Relaxed structures from a DFT study of C on Ga's site in GaAlAs2 (P-4m2)

They can include metastable forms and reference structures, such as a clean host or a free molecule. Learned potentials proposed many of the starting structures, and made any amorphous part.

A periodic cell (Al12As24CGa11, charge +1), relaxed in r2SCAN:
48
Lattice="-4.0142 -8.0284 -5.6691 4.0142 -8.0284 5.6691 -8.0284 4.0142 5.6691" pbc="T T T"
Al -6.027 -6.091 -2.89
As -6.065 -4.062 -1.469
As -2.057 -4.07 -1.482
As -2.023 -11.986 -1.449
As -6.037 -8.03 -1.411
As -2.016 -8.042 -1.387
Ga -4.011 -12.023 0.009
Ga -4.043 -8.044 0.037
Ga -8.107 -4.039 0.008
Ga -4.054 -4.04 -0.018
As -0.015 -14.336 1.201
As -0.013 -1.727 1.205
As -8.024 -6.029 1.419
As -4.003 -6.025 1.429
As -8.021 -2.018 1.398
As -4.024 -2.03 1.409
As -4.041 -10.059 1.479
As 0.033 -10.063 1.468
As 0.046 -5.996 1.456
Al -1.998 -10.045 2.848
Al -6.011 -6.014 2.83
Al -1.981 -6.006 2.829
Al -10.048 -5.948 2.778
Al -10.052 -2.099 2.769
Al -6.027 -2.028 2.826
Al -2.001 -1.937 2.773
Al -6.088 -10.043 2.888
As -5.979 -8.018 4.238
As -1.917 -8.019 4.236
As -6.02 -4.019 4.243
As -1.958 -3.968 4.189
As -6.026 -0.012 4.222
As -6.322 -12.038 4.437
As 2.274 -8.02 4.45
Ga -8 -8.07 5.623
Ga -3.987 -3.985 5.624
Ga -8.04 0.039 5.613
Ga -3.957 -8.03 5.657
Ga 0.064 -8.012 5.744
C 4.003 -8.028 5.666
Ga -8.008 -4.019 5.693
Ga -4.036 0.004 5.667
As -4.003 -6.002 7.048
As -0.052 -5.979 7.135
As -4.013 -2.005 7.075
Al -5.947 -6.016 8.55
Al -2.092 -6.003 8.558
Al -5.949 -1.998 8.564

A periodic cell (Al12As24CGa11, charge -1), relaxed in r2SCAN:
48
Lattice="-4.0142 -8.0284 -5.6691 4.0142 -8.0284 5.6691 -8.0284 4.0142 5.6691" pbc="T T T"
Al -5.986 -6.109 -2.933
As -2.048 -12.045 -1.459
As -5.98 -4.072 -1.509
As -2.02 -4.002 -1.499
As -6.032 -8.04 -1.418
As -2.032 -8.043 -1.403
Ga -0.042 -12.15 -0.036
Ga -4.039 -8.06 0.041
Ga -8.023 -8.036 0.037
Ga -0.02 -8.023 -0.003
Ga -7.979 -4.028 -0.016
Ga -4.001 -4.024 -0.037
C -11.081 -4.019 0.7
As 0.106 -14.322 1.286
As 0.112 -1.752 1.286
As -0.039 -10.086 1.381
As -7.992 -6.018 1.43
As -4.024 -6.02 1.415
As -0.028 -5.95 1.371
As -7.984 -2.012 1.416
As -4.007 -2 1.373
As -4.095 -10.08 1.487
Al -1.957 -1.935 2.734
Al -2.029 -10.045 2.818
Al 1.941 -9.941 2.846
Al -10.022 -5.989 2.805
Al -2.01 -6.008 2.811
Al -10.019 -2.059 2.796
Al -5.984 -2.002 2.825
Al 1.926 -6.085 2.862
Al -6.009 -6.019 2.851
Al -6.11 -10.081 2.961
As -2.041 -8.021 4.222
As -6.019 -4.002 4.248
As -1.985 -3.967 4.181
As -6.022 -8.019 4.269
As 2.069 -8.011 4.312
As -6.001 -0.006 4.251
As -6.172 -12.042 4.563
Ga 0.008 -8.009 5.592
Ga -8.053 0.111 5.611
Ga -4.012 -8.01 5.701
Ga -3.987 -3.979 5.661
Ga -0.015 -4.023 5.674
As -4.025 -5.982 7.107
As -0.066 -6.017 7.121
As -4.048 -2.011 7.134
Al -2.07 -5.972 8.611

A periodic cell (Al12As24CGa11, charge -3), relaxed in r2SCAN:
48
Lattice="-4.0142 -8.0284 -5.6691 4.0142 -8.0284 5.6691 -8.0284 4.0142 5.6691" pbc="T T T"
Al -5.887 -5.952 -2.866
Al -2.128 -6.034 -2.937
As -1.99 -11.906 -1.508
As -5.992 -8 -1.462
As -1.986 -8.028 -1.468
As -1.999 -4.141 -1.406
As -5.952 -3.99 -1.417
Ga -8.262 -3.643 -0.482
Ga -3.959 -12.003 0
Ga -3.984 -8.062 -0.014
Ga 0.032 -8.136 0.045
Ga -7.994 -7.99 0.031
Ga -3.987 -4.057 0.004
Ga 0.023 -12.024 0.092
As -0.175 -1.974 1.059
As -0.041 -14.2 1.239
As -8.018 -5.838 1.238
As -8.077 -1.977 1.401
As -4.057 -2.026 1.427
As -3.963 -10.033 1.474
As -3.99 -6.052 1.45
As 0.091 -6.118 1.498
As 0.236 -10.04 1.566
Al -10.077 -5.908 2.598
Al -1.867 -10.035 2.82
Al -6.082 -6.047 2.783
Al -6.081 -2.025 2.816
Al -2.005 -1.965 2.757
Al -1.965 -6.021 2.864
Al -5.866 -10.294 3.138
As -6.031 -8.054 4.232
As -6.014 -4.032 4.231
As -1.97 -3.966 4.223
As -5.998 -0.042 4.244
As -2.009 -8.015 4.281
As -6.677 -12.216 4.527
As 2.021 -7.887 4.489
C -8.521 2.868 4.877
Ga -4.053 -7.967 5.701
Ga -3.998 -3.947 5.687
Ga -8.023 -0.159 5.672
Ga -0.054 -7.975 5.785
As -3.951 -5.96 7.101
As 0.007 -5.947 7.188
As -3.859 -1.979 7.163
Al -2.015 -5.941 8.609
Al -5.87 -1.967 8.579
Al -5.6 -5.963 8.954

A periodic cell (Al12As24CGa11, charge -2, atomic moments summing to 0.5 μB), relaxed in r2SCAN:
48
Lattice="-4.0142 -8.0284 -5.6691 4.0142 -8.0284 5.6691 -8.0284 4.0142 5.6691" pbc="T T T"
Al -2.133 -5.995 -2.915
Al -5.903 -5.945 -2.872
As -1.998 -11.918 -1.478
As -5.997 -7.991 -1.466
As -2.001 -7.999 -1.46
As -1.989 -4.101 -1.388
As -6.033 -3.979 -1.413
Ga -8.178 -3.947 -0.132
Ga -3.984 -12.005 -0.004
Ga -3.999 -8.053 -0.007
Ga 0.005 -4.137 0.026
Ga -4.017 -4.028 -0.016
Ga -0.002 -12.015 0.135
Ga -0.001 -8.119 0.064
As -0.106 -1.93 1.063
As -0.034 -14.17 1.279
As -8.027 -5.975 1.355
As -4.006 -6.033 1.428
As -8.079 -1.998 1.418
As -4.052 -2.017 1.421
As -4.004 -10.036 1.481
As 0.068 -6.096 1.497
As 0.21 -10.023 1.569
Al -10.109 -5.918 2.672
Al -1.986 -1.945 2.73
Al -1.904 -10.025 2.814
Al -6.039 -6.052 2.826
Al -1.984 -6.014 2.849
Al -6.068 -2.03 2.822
Al -6.029 -10.162 2.961
As -6.042 -4.034 4.242
As -1.976 -3.955 4.198
As -6.026 -0.028 4.223
As -6.061 -8.054 4.255
As -1.995 -8.016 4.263
As -6.417 -12.151 4.404
As 2.099 -7.887 4.489
C -8.373 2.93 4.858
Ga -4.008 -3.989 5.648
Ga -4.003 0.008 5.64
Ga -4.042 -8.015 5.672
Ga -0.012 -7.984 5.751
As -3.946 -5.994 7.069
As 0.029 -5.962 7.147
As -3.967 -1.991 7.091
Al -1.988 -5.971 8.538
Al -5.918 -1.966 8.583
Al -5.545 -5.939 8.95

A periodic cell (Al12As24CGa11, atomic moments summing to 0.5 μB), relaxed in r2SCAN:
48
Lattice="-4.0142 -8.0284 -5.6691 4.0142 -8.0284 5.6691 -8.0284 4.0142 5.6691" pbc="T T T"
Al -5.984 -6.056 -2.91
As -2.036 -4.059 -1.472
As -6.055 -4.047 -1.465
As -2.011 -11.996 -1.45
As -6.015 -8.025 -1.447
As -2.009 -8.039 -1.426
Ga -4.004 -12.033 0.001
Ga -4.025 -8.041 0.011
Ga -8.104 -4.031 -0.011
Ga -4.038 -4.03 -0.023
As -0.011 -14.27 1.196
As -0.006 -1.786 1.195
As -8.022 -6.034 1.401
As -3.998 -6.026 1.421
As 0.053 -6.016 1.444
As -8.023 -2.015 1.4
As -4.011 -2.021 1.406
As -4.031 -10.052 1.459
As 0.044 -10.041 1.455
Al -1.989 -10.039 2.836
Al -10.07 -5.975 2.753
Al -6.012 -6.023 2.821
Al -1.972 -6.016 2.827
Al -10.078 -2.065 2.752
Al -6.019 -2.018 2.82
Al -1.964 -1.964 2.756
Al -6.066 -10.062 2.89
As -5.99 -8.022 4.237
As -1.928 -8.023 4.243
As -6.018 -4.019 4.231
As -1.968 -3.98 4.197
As -6.025 -0.012 4.229
As -6.288 -12.046 4.412
As 2.271 -8.022 4.428
Ga -3.99 -3.996 5.631
Ga -8.04 0.037 5.649
Ga -4.012 -0.009 5.648
Ga -8.008 -8.061 5.658
Ga -3.966 -8.027 5.656
Ga 0.085 -8.009 5.716
Ga -8.012 -4.017 5.682
As -4.001 -6.007 7.061
As -0.031 -5.988 7.131
As -4.005 -2.009 7.08
Al -5.953 -6 8.557
Al -2.067 -5.993 8.559
Al -5.954 -2.018 8.568
C -4.016 -4.014 11.328

A periodic cell (Al12As24CGa11, charge -1), relaxed in r2SCAN:
48
Lattice="-4.0142 -8.0284 -5.6691 4.0142 -8.0284 5.6691 -8.0284 4.0142 5.6691" pbc="T T T"
C -4.032 -8.025 -5.644
Al -2.092 -10.015 -2.9
Al -5.983 -6.017 -2.893
Al -2.104 -6.03 -2.895
As -2.026 -12.009 -1.418
As -6.034 -8.019 -1.447
As -2.033 -8.027 -1.434
As -6.08 -4.031 -1.425
As -2.038 -4.033 -1.427
Ga -0.019 -12.056 0.05
Ga -4.024 -12.033 0.025
Ga -4.04 -8.03 0.01
Ga -0.017 -8.028 0.026
Ga -8.138 -4.017 -0.001
Ga -4.053 -4.007 0.001
Ga -0.033 -3.983 0.045
As -0.041 -14.195 1.235
As -0.031 -1.84 1.228
As -8.055 -6.029 1.421
As -4.022 -6.019 1.435
As -8.063 -2.006 1.43
As -4.03 -1.998 1.43
As -4.048 -10.033 1.464
As 0.021 -10.011 1.475
As 0.027 -6.038 1.464
Al -6.042 -6.025 2.839
Al -6.046 -2.002 2.839
Al -1.965 -1.983 2.77
Al -6.072 -10.079 2.908
Al -2.012 -10.032 2.856
Al 2.044 -9.989 2.919
Al 2.041 -6.054 2.926
Al -1.999 -6.015 2.851
As -6.041 -4.013 4.247
As -2 -3.983 4.235
As -6.038 -8.025 4.256
As -1.975 -8.018 4.269
As -6.055 -0.003 4.258
As -6.278 -12.045 4.404
As 2.232 -8.02 4.435
Ga -4.012 -8.024 5.675
Ga 0.073 -7.999 5.704
Ga -4.016 -4.003 5.667
Ga -4.029 -0.007 5.662
As -4.024 -6.011 7.096
As -0.04 -5.995 7.143
As -4.027 -2.007 7.103
Al -2.065 -5.975 8.58

A periodic cell (Al12As24CGa11, charge -2, atomic moments summing to 0.5 μB), relaxed in r2SCAN:
48
Lattice="-4.0142 -8.0284 -5.6691 4.0142 -8.0284 5.6691 -8.0284 4.0142 5.6691" pbc="T T T"
Al -2.094 -6.048 -2.953
Al -2.085 -9.955 -2.938
Al -5.99 -6.071 -2.935
As -2.004 -4.059 -1.452
As -6.01 -4.039 -1.488
As -1.986 -11.952 -1.444
As -6.05 -8.021 -1.428
As -1.995 -7.998 -1.44
Ga -8.075 -4.002 -0.13
Ga -3.998 -12.029 -0.021
Ga -4.021 -8.008 -0.029
Ga 0.012 -8.004 0.043
Ga -4.022 -4.008 -0.04
Ga 0.022 -3.956 0.041
Ga 0.043 -12.065 0.061
C -0.956 -0.003 0.72
As -0.084 -14.271 1.221
As -0.119 -1.771 1.257
As -3.981 -10.012 1.391
As -8.047 -5.98 1.381
As -4.01 -6.002 1.409
As -8.053 -2.02 1.384
As -4.053 -2.015 1.404
As 0.083 -9.985 1.49
As 0.088 -6.022 1.493
Al -1.98 -10.025 2.825
Al -6.038 -6.005 2.814
Al -1.986 -6.003 2.828
Al -6.056 -1.989 2.817
Al -2.016 -1.964 2.778
Al -5.961 -10.093 2.857
Al 2.095 -9.976 2.969
Al 2.105 -6.046 2.985
As -6.015 -8.016 4.209
As -2.032 -8.011 4.232
As -6.034 -3.996 4.238
As -2.013 -3.986 4.229
As -6.021 0.026 4.21
As -6.157 -12.012 4.316
As 2.17 -8.026 4.576
Ga -4.035 -8.008 5.674
Ga -0.022 -8.018 5.672
Ga -4.018 -3.999 5.68
Ga -4.037 0.004 5.678
As -4.002 -6.002 7.112
As -0.016 -6.005 7.071
As -3.992 -1.999 7.12
Al -1.976 -5.913 8.536

A periodic cell (Al12As24CGa11, charge -2, atomic moments summing to 0.5 μB), relaxed in r2SCAN:
48
Lattice="-4.0142 -8.0284 -5.6691 4.0142 -8.0284 5.6691 -8.0284 4.0142 5.6691" pbc="T T T"
Al -5.909 -6.1 -2.973
Al -2.07 -6.034 -2.902
As -2.027 -11.907 -1.536
As -5.949 -4.073 -1.522
As -2.024 -3.999 -1.516
As -6.025 -8.045 -1.441
As -2.049 -8.005 -1.421
Ga -0.107 -12.158 0.042
Ga -3.972 -12.043 -0.028
Ga -4.044 -8.085 0.039
Ga -0.04 -8.033 0.003
Ga -7.927 -4.048 -0.042
Ga -3.987 -4.032 -0.035
C -11.03 -4.239 0.787
As 0.097 -14.411 1.202
As -0.07 -1.906 1.187
As -0.031 -10.044 1.384
As -7.978 -6.037 1.399
As -4.043 -6.039 1.42
As -0.036 -5.998 1.387
As -8.012 -2.04 1.427
As -4.03 -2.013 1.38
As -4.098 -10.094 1.505
Al -10.123 -5.749 2.543
Al -2.014 -10.036 2.818
Al -2.028 -6.019 2.819
Al -6.007 -2.034 2.823
Al -1.995 -1.977 2.755
Al 1.94 -9.903 2.867
Al -6.03 -6.063 2.871
Al 1.928 -6.021 2.897
Al -6.116 -10.124 3.014
As -2.046 -8.026 4.242
As -1.997 -3.989 4.209
As -6.054 -8.047 4.311
As 2.097 -7.974 4.344
As -6.032 -4.03 4.251
As -6 -0.046 4.253
As -6.14 -12.131 4.6
Ga 0.019 -8.007 5.606
Ga -8.063 -0.004 5.603
Ga -4.024 -8.035 5.718
Ga -3.999 -4.01 5.677
Ga -3.992 -0.041 5.695
As -4.022 -6.003 7.132
As -0.027 -6.013 7.12
As -4.044 -2.033 7.147
Al -2.036 -6 8.615

A periodic cell (Al24As48CGa23, charge +1), relaxed in r2SCAN:
96
Lattice="8.0284 0 -11.3381 4.0142 12.0426 -5.6691 8.0284 4.0142 11.3381" pbc="T T T"
As 10.048 8.077 -12.8
As 10.023 12.045 -12.729
As 14.066 12.057 -12.723
Ga 12.034 8.046 -11.354
C 8.027 0.004 -11.337
Ga 12.043 12.046 -11.32
As 8.027 1.728 -10.112
As 8.037 5.954 -9.943
As 12.042 6.033 -9.935
As 7.984 10.042 -9.867
As 12.02 10.037 -9.907
As 16.092 14.082 -9.861
Al 10.024 1.938 -8.555
Al 10.037 6.001 -8.517
Al 10.016 10.022 -8.483
Al 14.034 10.034 -8.503
Al 14.057 14.05 -8.488
As 6.039 3.965 -7.13
As 10.006 3.971 -7.135
As 6.033 8.002 -7.098
As 10.05 7.997 -7.079
As 14.047 8.029 -7.091
As 9.95 12.043 -7.086
As 14.011 12.037 -7.089
As 5.736 12.045 -6.899
Ga 8.023 3.994 -5.679
Ga 12.034 3.986 -5.69
Ga 8.041 8.013 -5.666
Ga 11.99 12.039 -5.668
Ga 16.028 12.041 -5.676
Ga 12.063 7.995 -5.64
Ga 7.937 12.045 -5.628
As 4.014 10.325 -4.44
As 8.043 6.002 -4.254
As 4.025 6.082 -4.272
As 12.034 10.028 -4.253
As 16.053 10.042 -4.252
As 12.036 14.053 -4.256
As 3.974 1.994 -4.204
As 8.027 2.007 -4.228
As 12.075 5.965 -4.216
As 8.03 10.027 -4.248
As 16.044 14.038 -4.241
Al 6.013 10.12 -2.881
Al 18.068 14.125 -2.883
Al 6.007 2.011 -2.825
Al 6.028 6.038 -2.849
Al 10.052 6.012 -2.834
Al 14.11 6 -2.788
Al 10.038 10.037 -2.832
Al 14.044 10.043 -2.848
Al 10.041 14.048 -2.834
Al 14.033 14.052 -2.833
As 5.983 8.078 -1.479
As 2.031 4.038 -1.433
As 6.052 4.031 -1.426
As 10.117 4.016 -1.414
As 10.031 8.029 -1.432
As 14.03 8.033 -1.435
As 10.033 12.043 -1.421
As 14.042 12.042 -1.427
As 14.331 4.014 -1.223
Ga 16.059 7.947 -0.061
Ga 4.042 4.023 -0.006
Ga 8.075 4.022 -0.004
Ga 12.127 4.008 0.045
Ga 12.029 8.03 -0.002
Ga 8.007 8.057 -0.036
Ga 12.037 12.033 -0.006
Ga 16.044 12.04 -0.005
Ga 8.058 12.067 0.039
As 4.019 2.018 1.422
As 8.012 6.042 1.395
As 12.028 6.025 1.423
As 8.017 10.04 1.421
As 12.035 10.034 1.42
As 12.036 14.048 1.408
Al 14.052 5.948 2.783
Al 6.016 6.03 2.821
Al 10.011 6.027 2.827
Al 10.026 10.029 2.827
Al 14.053 10.006 2.814
Al 13.975 14.05 2.889
Al 10.101 14.065 2.892
As 6.011 4.018 4.23
As 10.019 4.019 4.242
As 10.027 8.029 4.245
As 10.015 12.037 4.244
Ga 12.041 12.125 5.623
Ga 8.012 4.016 5.657
Ga 12.011 4.012 5.687
Ga 8.02 8.039 5.664
Ga 12.032 8.03 5.661
As 8.025 6.023 7.076
Al 10.04 10.063 8.483
Al 9.966 6.02 8.555

A periodic cell (Al24As48CGa23, charge -1), relaxed in r2SCAN:
96
Lattice="8.0284 0 -11.3381 4.0142 12.0426 -5.6691 8.0284 4.0142 11.3381" pbc="T T T"
As 10.039 8.09 -12.811
As 10.007 12.039 -12.745
As 14.054 12.037 -12.734
Ga 12.037 8.036 -11.369
Ga 12.032 12.039 -11.342
As 8.116 1.738 -10.034
As 8.014 5.952 -9.949
As 12.03 6.029 -9.935
As 12.025 10.029 -9.922
As 7.957 10.053 -9.858
As 16.025 14.053 -9.929
Al 10.042 1.944 -8.543
Al 10.016 6.003 -8.525
Al 10.013 10.038 -8.512
Al 14.033 10.035 -8.5
As 6.023 3.953 -7.145
As 10.017 3.984 -7.137
As 6.013 8.014 -7.103
As 10.009 8.021 -7.116
As 14.039 8.026 -7.088
As 10.036 12.041 -7.1
As 14.043 12.053 -7.1
As 5.854 12.041 -6.785
Ga 8.02 4.003 -5.703
Ga 12.001 4.012 -5.685
Ga 8.016 8.04 -5.671
Ga 12.015 8.025 -5.683
Ga 8.034 12.042 -5.659
Ga 12.04 12.047 -5.677
Ga 16.057 12.057 -5.677
C 4.979 12.041 -4.959
As 4.108 10.303 -4.366
As 7.99 2.008 -4.259
As 8.001 6.015 -4.275
As 12.001 6.023 -4.273
As 4.001 6.091 -4.282
As 12.038 10.036 -4.254
As 16.04 10.04 -4.254
As 12.045 14.055 -4.253
As 16.047 14.085 -4.288
As 3.938 1.99 -4.189
As 8.059 10.037 -4.239
Al 10.003 2.018 -2.852
Al 5.999 6.042 -2.852
Al 10.003 6.011 -2.855
Al 6.031 10.088 -2.871
Al 18.053 10.061 -2.853
Al 18.09 14.134 -2.93
Al 5.989 2.007 -2.836
Al 13.97 5.912 -2.806
Al 10.048 10.032 -2.819
Al 14.04 10.02 -2.83
Al 14.061 14.058 -2.847
As 14.021 7.987 -1.456
As 1.994 4.034 -1.433
As 5.987 4.028 -1.439
As 9.995 4.015 -1.434
As 10.025 8.015 -1.424
As 6.016 8.055 -1.45
As 14.034 12.045 -1.428
As 10.033 12.05 -1.412
As 14.174 4.022 -1.326
Ga 12.083 4.018 -0.125
Ga 3.996 4.003 0.003
Ga 8 4.018 -0.015
Ga 16.03 7.902 -0.036
Ga 8.012 8.028 -0.01
Ga 12.038 8.014 -0.004
Ga 8.022 12.043 0.015
Ga 16.039 12.047 -0.001
Ga 12.035 12.061 0.022
As 4.046 2.004 1.431
As 8.016 6.022 1.417
As 12.027 5.989 1.385
As 8.016 10.029 1.429
As 12.025 10.032 1.417
As 11.99 14.065 1.452
Al 14.072 5.933 2.742
Al 6.037 2.021 2.847
Al 6.007 6.024 2.829
Al 10.038 6.022 2.821
Al 14.038 10.012 2.818
Al 10.025 10.052 2.844
Al 13.95 14.1 2.934
Al 9.965 14.168 2.87
As 10.017 4.02 4.244
As 10.017 8.03 4.245
As 10.013 12.089 4.213
As 6.008 4.027 4.259
Ga 12.02 12.171 5.634
Ga 8.016 4.019 5.687
Ga 12.007 4.013 5.688
Ga 8.015 8.011 5.688
Ga 12.025 8.025 5.669
As 7.974 6.011 7.124
Al 9.935 5.973 8.608

A periodic cell (Al24As48CGa23, atomic moments summing to 0.5 μB), relaxed in r2SCAN:
96
Lattice="8.0284 0 -11.3381 4.0142 12.0426 -5.6691 8.0284 4.0142 11.3381" pbc="T T T"
Al 10.041 6.042 -14.179
As 10.039 8.074 -12.793
As 10.025 12.047 -12.746
As 14.056 12.058 -12.742
Ga 12.031 8.042 -11.353
Ga 8.024 8.033 -11.334
Ga 12.039 12.052 -11.331
As 8.025 1.771 -10.084
As 8.032 5.979 -9.932
As 12.04 6.033 -9.927
As 7.995 10.048 -9.873
As 12.028 10.04 -9.912
As 16.085 14.077 -9.871
Al 10 1.962 -8.559
Al 6.027 6.008 -8.511
Al 10.031 6.008 -8.509
Al 10.023 10.031 -8.488
Al 14.037 10.039 -8.501
As 6.028 3.979 -7.121
As 10.014 3.981 -7.122
As 6.021 8.024 -7.098
As 10.039 8.011 -7.08
As 14.049 8.032 -7.085
As 9.966 12.045 -7.083
As 14.026 12.043 -7.083
As 5.77 12.044 -6.926
Ga 4.012 4.017 -5.664
Ga 8.02 4.004 -5.681
Ga 12.032 3.998 -5.682
Ga 8.026 8.025 -5.667
Ga 7.93 12.046 -5.658
Ga 12.001 12.046 -5.67
Ga 16.043 12.049 -5.668
Ga 12.052 8.007 -5.646
As 4.013 10.278 -4.415
As 8.04 6.012 -4.252
As 4.021 6.069 -4.259
As 3.98 1.998 -4.206
As 8.028 2.014 -4.233
As 12.075 5.985 -4.218
As 8.022 10.036 -4.248
As 12.034 10.036 -4.249
As 16.056 10.043 -4.247
As 12.036 14.056 -4.25
As 16.051 14.052 -4.239
Al 5.987 10.101 -2.886
Al 18.094 14.108 -2.889
Al 6.01 2.011 -2.826
Al 10.042 2.014 -2.82
Al 6.026 6.037 -2.843
Al 10.051 6.018 -2.833
Al 14.097 5.985 -2.776
Al 10.029 10.043 -2.833
Al 14.046 10.038 -2.84
Al 14.04 14.054 -2.831
As 5.99 8.072 -1.465
As 2.012 4.026 -1.428
As 6.041 4.028 -1.422
As 10.105 4.021 -1.409
As 10.033 8.034 -1.425
As 14.046 8.029 -1.425
As 10.035 12.048 -1.415
As 14.049 12.042 -1.424
As 14.303 4.017 -1.243
Ga 4.025 4.021 -0.005
Ga 8.066 4.024 -0.005
Ga 12.14 4.017 0.021
C 16.053 4.018 -0.001
Ga 16.058 7.947 -0.014
Ga 12.039 8.032 0
Ga 8.008 8.053 -0.029
Ga 12.043 12.043 0.002
Ga 8.043 12.066 0.027
As 4.01 2.014 1.421
As 8.022 6.04 1.406
As 12.04 6.027 1.426
As 8.021 10.042 1.423
As 12.038 10.039 1.424
As 12.034 14.053 1.424
Al 6.018 2.011 2.835
Al 6.018 6.032 2.825
Al 10.025 6.031 2.832
Al 14.078 5.973 2.782
Al 10.03 10.04 2.834
Al 10.083 14.088 2.899
Al 13.997 14.081 2.889
As 6.015 4.023 4.238
As 10.027 4.022 4.247
As 10.033 8.036 4.249
As 10.028 12.048 4.25
Ga 8.018 4.017 5.667
Ga 12.027 4.016 5.686
Ga 8.026 8.035 5.672
Ga 12.042 12.124 5.659
As 8.025 6.022 7.091
Al 9.984 5.995 8.561

A periodic cell (Al12As24CGa11, charge +1), relaxed in HSE06:
48
Lattice="-4.0142 -8.0284 -5.6691 4.0142 -8.0284 5.6691 -8.0284 4.0142 5.6691" pbc="T T T"
Al -6.028 -6.093 -2.896
As -2.027 -11.982 -1.458
As -6.075 -4.063 -1.477
As -2.064 -4.085 -1.488
As -6.028 -8.029 -1.413
As -2.022 -8.037 -1.383
Ga -4.014 -12.022 0.004
Ga -4.043 -8.058 0.048
Ga 0.014 -8.034 0.028
Ga -8.11 -4.043 0.007
Ga -4.061 -4.037 -0.025
As -0.017 -14.332 1.199
As -0.01 -1.728 1.195
As -8.023 -6.03 1.425
As -3.996 -6.024 1.423
As -8.011 -2.02 1.393
As -4.026 -2.027 1.405
As -4.049 -10.072 1.496
As 0.046 -10.071 1.464
As 0.052 -5.992 1.455
Al -1.991 -10.045 2.844
Al -6.004 -6.011 2.83
Al -1.977 -6.009 2.831
Al -10.054 -5.939 2.776
Al -10.048 -2.108 2.757
Al -6.024 -2.024 2.831
Al -1.997 -1.931 2.763
Al -6.099 -10.049 2.898
As -5.976 -8.017 4.238
As -1.911 -8.023 4.24
As -6.022 -4.017 4.249
As -1.959 -3.96 4.18
As -6.03 -0.009 4.229
As -6.325 -12.046 4.444
As 2.278 -8.017 4.459
Ga -8.004 -8.072 5.613
Ga -3.983 -3.988 5.624
Ga -8.052 0.04 5.61
Ga -3.953 -8.027 5.658
Ga 0.069 -8.003 5.747
C 4.004 -8.024 5.671
Ga -4.03 0.006 5.665
As -4.009 -6.002 7.055
As -0.056 -5.97 7.138
As -4.016 -2.003 7.072
Al -5.947 -6.017 8.564
Al -2.094 -6.001 8.561
Al -5.948 -2.001 8.568

A periodic cell (Al12As24CGa11, net moment 1 μB), relaxed in HSE06:
48
Lattice="-4.0142 -8.0284 -5.6691 4.0142 -8.0284 5.6691 -8.0284 4.0142 5.6691" pbc="T T T"
Al -5.984 -6.058 -2.913
As -2.009 -12.003 -1.451
As -6.066 -4.052 -1.466
As -2.027 -4.057 -1.469
As -6.013 -8.029 -1.448
As -2.011 -8.034 -1.43
Ga -4.003 -12.027 0.001
Ga -4.023 -8.053 0.011
Ga -8.112 -4.036 -0.011
Ga -4.04 -4.025 -0.031
Ga -0.01 -3.978 -0.013
As -0.011 -14.273 1.199
As -0.002 -1.786 1.19
As -8.026 -6.029 1.419
As -3.994 -6.026 1.408
As -8.025 -2.019 1.398
As -4.01 -2.021 1.408
As -4.037 -10.055 1.473
As 0.051 -10.041 1.454
As 0.055 -6.018 1.452
Al -1.956 -1.962 2.749
Al -1.984 -10.042 2.836
Al -10.081 -5.978 2.758
Al -6.004 -6.021 2.823
Al -1.976 -6.016 2.828
Al -10.08 -2.06 2.751
Al -6.021 -2.018 2.821
Al -6.077 -10.065 2.892
As -5.996 -8.024 4.238
As -1.92 -8.025 4.244
As -6.013 -4.017 4.238
As -1.966 -3.974 4.195
As -6.031 -0.01 4.228
As -6.29 -12.049 4.41
As 2.269 -8.019 4.429
Ga -3.983 -3.999 5.637
Ga -4.014 0.01 5.644
Ga -8.013 -8.067 5.662
Ga -3.966 -8.033 5.651
Ga 0.092 -8.006 5.719
Ga -8.016 -4.015 5.682
As -4.004 -6.017 7.063
As -0.032 -5.982 7.127
As -4.004 -1.996 7.065
Al -5.952 -5.996 8.563
Al -2.066 -5.991 8.557
Al -5.946 -2.022 8.564
C -4.017 -4.013 11.323

A periodic cell (Al12As24CGa11, charge -1), relaxed in HSE06:
48
Lattice="-4.0142 -8.0284 -5.6691 4.0142 -8.0284 5.6691 -8.0284 4.0142 5.6691" pbc="T T T"
Al -5.985 -6.112 -2.937
As -2.044 -12.054 -1.469
As -5.981 -4.074 -1.51
As -2.017 -3.996 -1.508
As -6.034 -8.039 -1.418
As -2.032 -8.043 -1.397
Ga -0.044 -12.162 -0.041
Ga -4.041 -8.063 0.043
Ga -8.027 -8.033 0.037
Ga -0.019 -8.025 0.006
Ga -7.985 -4.029 -0.019
Ga -3.996 -4.014 -0.042
C -11.087 -4.019 0.695
As 0.103 -14.33 1.283
As 0.11 -1.746 1.278
As -0.032 -10.1 1.378
As -7.998 -6.016 1.434
As -4.022 -6.014 1.41
As -0.024 -5.944 1.373
As -7.986 -2.014 1.416
As -4.004 -1.989 1.372
As -4.097 -10.086 1.489
Al -1.953 -1.929 2.73
Al -2.024 -10.047 2.816
Al -10.032 -5.986 2.805
Al -6.009 -6.019 2.85
Al -2.008 -6.006 2.812
Al -10.024 -2.062 2.794
Al -5.984 -2.002 2.825
Al 1.931 -9.921 2.861
Al 1.924 -6.104 2.87
Al -6.116 -10.086 2.961
As -2.04 -8.022 4.223
As -1.981 -3.962 4.18
As -6.006 -0.002 4.25
As -6.021 -8.023 4.268
As 2.108 -8.008 4.338
As -6.017 -4.004 4.252
As -6.178 -12.045 4.565
Ga 0.022 -8.004 5.578
Ga -8.058 0.118 5.609
Ga -4.011 -8.009 5.704
Ga -3.984 -3.983 5.662
Ga -0.007 -4.026 5.673
As -4.041 -5.982 7.117
As -0.066 -6.022 7.119
As -4.055 -2.011 7.134
Al -2.073 -5.967 8.607
